Relaxed structures: Fm-3m LuS(100) on Fm-3m ScS(100)

1 cell of LuS(100) on 1 of ScS(100), with [01-1] along [011]; the film is strained by −2.5% and −2.5% in the plane and +0.5% along its normal. The learned potential PET-MAD placed the film on the substrate, for up to three pairs of terminations. DFT then relaxed up to 6 Å on each side of the interface, with the rest of the substrate held and the rest of the film rigid, and the same atoms of each slab alone.

The interface (5 Lu, 10 S and 5 Sc atoms), relaxed in r2SCAN+rVV10:
20
Lattice="3.6805 0 0 0 3.6805 0 0 0 38.4" pbc="T T F"
S 1.84 1.835 7.157
Sc 0 3.675 7.463
Sc 1.841 1.836 9.842
S 3.679 3.676 9.924
Sc 0 0 12.468
S 1.84 1.84 12.468
S 0.001 0.002 15.047
Sc 1.841 1.842 15.067
Sc 0.002 0.004 17.607
S 1.842 1.844 17.656
S 0.003 0.006 20.242
Lu 1.843 1.847 20.32
Lu 0.004 0.009 22.939
S 1.844 1.849 22.95
S 0.005 0.01 25.605
Lu 1.845 1.85 25.605
S 1.844 1.849 28.243
Lu 0.004 0.008 28.321
Lu 1.846 1.846 30.812
S 0.005 0.006 31.183

The strained slab of Fm-3m LuS(100) alone (5 Lu and 5 S atoms), relaxed in r2SCAN+rVV10:
10
Lattice="3.6805 0 0 0 3.6805 0 0 0 25.6" pbc="T T F"
S 0.003 0.013 7.256
Lu 1.843 1.853 7.675
Lu 0.003 0.014 10.09
S 1.843 1.854 10.191
S 0.003 0.014 12.803
Lu 1.843 1.855 12.803
S 1.842 1.854 15.441
Lu 0.002 0.012 15.518
Lu 1.844 1.85 18.01
S 0.004 0.011 18.38
